Relaxed structures: Pnma MoO3(100) on Fm-3m CaSe(100)

5 cells of MoO3(100) on 4 of CaSe(100), with [012] along [011]; the film is strained by +1.6% and −4.0% in the plane and +0.8% along its normal. The learned potential PET-MAD placed the film on the substrate, for up to three pairs of terminations. DFT then relaxed up to 6 Å on each side of the interface, with the rest of the substrate held and the rest of the film rigid, and the same atoms of each slab alone.

The interface (28 Ca, 30 Mo, 90 O and 28 Se atoms), relaxed in r2SCAN+rVV10:
176
Lattice="8.3727 0 0 0 8.3727 0 0 0 53.76" pbc="T T F"
Se 2.094 2.092 6.678
Se 6.28 2.092 6.678
Se 2.094 6.279 6.678
Se 6.28 6.279 6.678
Ca 0.001 4.185 6.79
Ca 4.187 4.185 6.79
Ca 0.001 8.372 6.79
Ca 4.187 8.372 6.79
Ca 2.094 2.093 9.644
Ca 6.28 2.093 9.644
Ca 2.094 6.279 9.644
Ca 6.28 6.279 9.644
Se 4.185 -0.001 9.685
Se 8.371 -0.001 9.685
Se 4.185 4.186 9.685
Se 8.371 4.186 9.685
Ca 0 0 12.623
Ca 4.186 0 12.623
Se 2.093 2.093 12.623
Se 6.279 2.093 12.623
Ca 0 4.186 12.623
Ca 4.186 4.186 12.623
Se 2.093 6.279 12.623
Se 6.279 6.279 12.623
Se 0 0 15.583
Se 4.186 0 15.583
Ca 2.093 2.093 15.583
Ca 6.279 2.093 15.583
Se 0 4.186 15.583
Se 4.186 4.186 15.583
Ca 2.093 6.279 15.583
Ca 6.279 6.279 15.583
Ca 0 0 18.543
Ca 4.186 0 18.543
Se 2.093 2.093 18.543
Se 6.279 2.093 18.543
Ca 0 4.186 18.543
Ca 4.186 4.186 18.543
Se 2.093 6.279 18.543
Se 6.279 6.279 18.543
Ca 2.112 2.075 21.519
Ca 6.282 2.076 21.517
Se 0.012 4.167 21.481
Se 4.193 4.174 21.497
Ca 2.108 6.27 21.517
Ca 6.288 6.266 21.462
Se 0.012 8.361 21.478
Se 4.199 8.358 21.505
Se 6.359 6.185 24.291
Se 6.287 2.038 24.39
Se 2.12 2.07 24.396
Se 2.121 6.277 24.39
Ca 0.023 4.095 24.525
Ca 0.061 8.343 24.522
Ca 4.231 -0.001 24.647
Ca 4.142 4.177 24.59
O 7.905 3.312 26.791
O 0.878 8.252 26.801
O 4.308 1.154 26.851
O 3.012 4.594 26.855
O 5.708 6.692 26.998
Mo 4.431 1.434 28.526
Mo 7.809 3.172 28.482
Mo 2.789 4.783 28.532
Mo 1.044 8.172 28.495
O 6.048 2.271 28.567
Mo 6.053 6.501 28.633
O 2.643 0.575 28.779
O 1.063 3.933 28.822
O 1.818 6.429 28.846
O 7.685 7.285 28.773
O 0.118 1.441 29.005
O 6.856 4.757 28.991
O 4.347 5.589 28.969
O 3.524 3.042 29.055
O 5.151 8.154 29.161
O 4.34 1.427 30.931
O 7.677 3.085 30.906
O 2.645 4.765 30.919
O 6.013 6.444 30.934
O 0.967 8.099 30.883
O 1.776 2.219 31.141
O 5.126 3.909 31.142
O 0.1 5.578 31.127
O 3.433 7.258 31.143
O 6.799 0.557 31.16
Mo 0.002 1.342 31.441
Mo 3.347 3.022 31.442
Mo 6.709 4.68 31.445
Mo 1.675 6.371 31.446
Mo 5.014 8.051 31.445
O 0.067 1.378 33.109
O 3.417 3.052 33.109
O 6.766 4.727 33.109
O 1.742 6.401 33.109
O 5.091 8.076 33.109
O 2.573 0.549 33.699
O 5.922 2.224 33.699
O 0.898 3.899 33.699
O 4.247 5.573 33.699
O 7.597 7.248 33.699
Mo 2.499 0.517 35.368
Mo 5.848 2.191 35.368
Mo 0.825 3.866 35.368
Mo 4.174 5.54 35.368
Mo 7.523 7.215 35.368
O 4.25 1.494 35.668
O 7.598 3.168 35.668
O 2.575 4.843 35.668
O 5.924 6.518 35.668
O 0.9 8.192 35.668
O 6.835 0.648 35.871
O 1.811 2.323 35.871
O 5.16 3.997 35.871
O 0.137 5.672 35.871
O 3.486 7.346 35.871
O 2.666 0.636 37.783
O 6.015 2.311 37.783
O 0.991 3.985 37.783
O 4.34 5.66 37.783
O 7.689 7.334 37.783
O 0.224 1.474 37.989
O 3.573 3.148 37.989
O 6.922 4.823 37.989
O 1.899 6.497 37.989
O 5.247 8.172 37.989
Mo 7.006 0.757 38.289
Mo 1.983 2.432 38.289
Mo 5.332 4.107 38.289
Mo 0.308 5.781 38.289
Mo 3.657 7.456 38.289
O 6.936 0.72 39.958
O 1.913 2.394 39.958
O 5.262 4.069 39.958
O 0.238 5.743 39.958
O 3.587 7.418 39.958
O 4.42 1.567 40.573
O 7.769 3.241 40.573
O 2.746 4.916 40.573
O 6.095 6.59 40.573
O 1.071 8.265 40.573
Mo 4.479 1.596 42.241
Mo 7.828 3.271 42.241
Mo 2.805 4.945 42.241
Mo 6.154 6.62 42.241
Mo 1.13 8.294 42.241
O 2.698 0.7 42.554
O 6.047 2.374 42.554
O 1.024 4.049 42.554
O 4.373 5.723 42.554
O 7.722 7.398 42.554
O 0.137 1.512 42.731
O 3.486 3.187 42.731
O 6.835 4.861 42.731
O 1.811 6.536 42.731
O 5.16 8.21 42.731
O 4.348 1.526 44.68
O 7.697 3.2 44.68
O 2.673 4.875 44.68
O 6.022 6.549 44.68
O 0.999 8.224 44.68
O 6.797 0.675 44.879
O 1.773 2.349 44.879
O 5.122 4.024 44.879
O 0.099 5.698 44.879
O 3.448 7.373 44.879
Mo 0.016 1.417 45.187
Mo 3.365 3.091 45.187
Mo 6.714 4.766 45.187
Mo 1.691 6.44 45.187
Mo 5.04 8.115 45.187
O 0.083 1.444 46.849
O 3.432 3.118 46.849
O 6.781 4.793 46.849
O 1.757 6.467 46.849
O 5.106 8.142 46.849

The strained slab of Pnma MoO3(100) alone (30 Mo and 90 O atoms), relaxed in r2SCAN+rVV10:
120
Lattice="8.3727 0 0 0 8.3727 0 0 0 33.6" pbc="T T F"
O 4.42 1.454 6.849
O 7.769 3.129 6.849
O 2.744 4.803 6.849
O 6.095 6.478 6.849
O 1.071 8.152 6.849
Mo 4.484 1.483 8.51
Mo 7.833 3.157 8.51
Mo 2.81 4.832 8.51
Mo 6.159 6.506 8.51
Mo 1.135 8.181 8.51
O 2.741 0.52 8.821
O 6.09 2.194 8.821
O 1.067 3.869 8.822
O 4.416 5.543 8.821
O 7.765 7.218 8.822
O 0.157 1.356 9.014
O 3.506 3.03 9.014
O 6.855 4.705 9.014
O 1.831 6.379 9.014
O 5.181 8.054 9.014
O 4.364 1.365 10.956
O 7.713 3.04 10.956
O 2.689 4.714 10.956
O 6.037 6.388 10.956
O 1.015 8.063 10.956
O 6.831 0.473 11.144
O 1.808 2.147 11.144
O 5.157 3.822 11.144
O 0.134 5.496 11.144
O 3.482 7.171 11.145
Mo 8.36 1.327 11.456
Mo 3.337 3.002 11.456
Mo 6.686 4.676 11.456
Mo 1.662 6.351 11.456
Mo 5.011 8.025 11.456
O 0.056 1.361 13.123
O 3.405 3.035 13.123
O 6.754 4.71 13.123
O 1.73 6.384 13.123
O 5.079 8.059 13.123
O 2.561 0.532 13.713
O 5.91 2.207 13.713
O 0.887 3.881 13.713
O 4.236 5.556 13.713
O 7.585 7.231 13.713
Mo 2.488 0.5 15.382
Mo 5.837 2.174 15.382
Mo 0.813 3.849 15.382
Mo 4.162 5.523 15.382
Mo 7.511 7.198 15.382
O 4.238 1.477 15.681
O 7.587 3.151 15.681
O 2.563 4.826 15.681
O 5.912 6.5 15.681
O 0.889 8.175 15.681
O 6.823 0.631 15.885
O 1.8 2.305 15.885
O 5.149 3.98 15.885
O 0.125 5.655 15.885
O 3.474 7.329 15.885
O 2.654 0.619 17.797
O 6.003 2.293 17.797
O 0.979 3.968 17.797
O 4.329 5.642 17.797
O 7.678 7.317 17.797
O 0.212 1.456 18.002
O 3.561 3.131 18.002
O 6.91 4.806 18.002
O 1.887 6.48 18.002
O 5.236 8.155 18.002
Mo 6.995 0.74 18.302
Mo 1.971 2.415 18.302
Mo 5.32 4.09 18.302
Mo 0.296 5.764 18.302
Mo 3.646 7.439 18.302
O 6.925 0.702 19.972
O 1.901 2.377 19.972
O 5.25 4.051 19.972
O 0.227 5.726 19.972
O 3.576 7.401 19.972
O 4.409 1.549 20.587
O 7.758 3.224 20.587
O 2.734 4.899 20.587
O 6.083 6.573 20.587
O 1.06 8.248 20.587
Mo 4.468 1.579 22.255
Mo 7.817 3.253 22.255
Mo 2.793 4.928 22.255
Mo 6.142 6.603 22.255
Mo 1.118 8.277 22.255
O 2.687 0.682 22.568
O 6.036 2.357 22.568
O 1.012 4.032 22.568
O 4.361 5.706 22.568
O 7.71 7.381 22.568
O 0.125 1.495 22.745
O 3.474 3.17 22.745
O 6.823 4.844 22.745
O 1.799 6.519 22.745
O 5.148 8.193 22.745
O 4.336 1.508 24.694
O 7.685 3.183 24.694
O 2.662 4.858 24.694
O 6.011 6.532 24.694
O 0.987 8.207 24.694
O 6.785 0.658 24.892
O 1.762 2.332 24.892
O 5.111 4.007 24.892
O 0.087 5.681 24.892
O 3.436 7.356 24.892
Mo 0.004 1.399 25.201
Mo 3.353 3.074 25.201
Mo 6.702 4.748 25.201
Mo 1.679 6.423 25.201
Mo 5.028 8.098 25.201
O 0.071 1.426 26.862
O 3.42 3.101 26.862
O 6.769 4.776 26.862
O 1.745 6.45 26.862
O 5.094 8.125 26.862
